Relaxed structures: P4/nmm PrSF(001) on Amm2 BaTiO3(100)

1 cell of PrSF(001) on 1 of BaTiO3(100), with [010] along [011]; the film is strained by +1.2% and +0.9% in the plane and −1.1% along its normal. The learned potential PET-MAD placed the film on the substrate, for up to three pairs of terminations. DFT then relaxed up to 6 Å on each side of the interface, with the rest of the substrate held and the rest of the film rigid, and the same atoms of each slab alone.

The interface (5 Ba, 6 F, 15 O, 6 Pr, 6 S and 5 Ti atoms), relaxed in r2SCAN+rVV10:
43
Lattice="4.0134 0 0 0.0106 4.0134 0 0 0 53.76" pbc="T T F"
O 2.067 2.065 7.421
Ba 0.015 4.011 7.468
O 2.048 0.068 9.327
O 0.071 2.046 9.327
Ti 1.984 1.973 9.313
Ba 0.006 0.003 11.364
O 2.067 2.062 11.356
O 2.055 0.081 13.326
Ti 1.97 1.965 13.326
O 0.087 2.055 13.326
Ba 0.005 0.005 15.312
O 2.067 2.062 15.312
O 2.055 0.081 17.297
Ti 1.97 1.965 17.297
O 0.087 2.055 17.297
Ba 0.005 0.005 19.283
O 2.067 2.062 19.283
O 2.056 0.097 21.27
Ti 1.959 1.947 21.26
O 0.098 2.058 21.27
O 2.081 2.076 23.254
Ba 0.01 4.011 23.305
Ti 1.937 1.934 25.173
O 2.064 0.122 25.254
O 0.13 2.063 25.255
S 2.191 2.178 27.686
Pr 0.184 0.176 28.345
F 2.183 0.163 29.95
F 0.174 2.175 29.95
Pr 2.186 2.173 31.511
S 0.172 0.165 32.338
S 2.185 2.172 34.412
Pr 0.173 0.165 35.238
F 2.179 0.165 36.801
F 0.178 2.172 36.804
Pr 2.185 2.172 38.368
S 0.172 0.165 39.194
S 2.185 2.172 41.268
Pr 0.171 0.163 42.113
F 2.181 0.161 43.724
F 0.182 2.171 43.725
Pr 2.185 2.17 45.353
S 0.172 0.169 46.259

The strained slab of P4/nmm PrSF(001) alone (6 F, 6 Pr and 6 S atoms), relaxed in r2SCAN+rVV10:
18
Lattice="4.0134 0 0 0.0106 4.0134 0 0 0 32" pbc="T T F"
S 2.183 2.171 6.659
Pr 0.171 0.164 7.571
F 2.178 0.166 9.143
F 0.177 2.171 9.143
Pr 2.183 2.173 10.703
S 0.171 0.166 11.534
S 2.183 2.173 13.608
Pr 0.172 0.166 14.434
F 2.178 0.166 15.998
F 0.177 2.173 16.001
Pr 2.184 2.173 17.564
S 0.171 0.166 18.39
S 2.183 2.173 20.464
Pr 0.17 0.164 21.31
F 2.18 0.162 22.92
F 0.181 2.172 22.922
Pr 2.184 2.171 24.549
S 0.171 0.17 25.456

The interface (5 Ba, 6 F, 15 O, 6 Pr, 6 S and 5 Ti atoms), relaxed in r2SCAN+rVV10:
43
Lattice="4.0134 0 0 0.0106 4.0134 0 0 0 53.76" pbc="T T F"
O 2.101 0.146 6.933
O 0.157 2.097 6.931
Ti 1.956 1.95 7.052
Ba 0.008 0.006 8.849
O 2.075 2.068 8.931
O 2.066 0.1 10.918
Ti 1.951 1.947 10.934
O 0.108 2.064 10.918
Ba 0.005 0.005 12.899
O 2.067 2.062 12.899
O 2.055 0.081 14.884
Ti 1.97 1.965 14.884
O 0.087 2.055 14.884
Ba 0.005 0.005 16.87
O 2.067 2.062 16.87
O 2.055 0.081 18.856
Ti 1.97 1.965 18.856
O 0.087 2.055 18.856
Ba 0.008 0.008 20.826
O 2.064 2.059 20.828
O 2.046 0.066 22.848
O 0.072 2.045 22.848
Ti 1.987 1.982 22.879
Ba 0.008 0.008 24.716
O 2.062 2.056 24.788
S 0.038 0.035 27.956
Pr 2.049 2.041 28.801
F 2.044 0.034 30.372
F 0.042 2.04 30.372
Pr 0.037 0.034 31.945
S 2.049 2.04 32.765
S 0.037 0.033 34.839
Pr 2.049 2.04 35.665
F 2.044 0.034 37.232
F 0.042 2.039 37.228
Pr 0.037 0.033 38.795
S 2.049 2.04 39.621
S 0.037 0.033 41.695
Pr 2.048 2.038 42.541
F 2.048 0.032 44.152
F 0.044 2.036 44.151
Pr 0.037 0.031 45.78
S 2.049 2.043 46.686
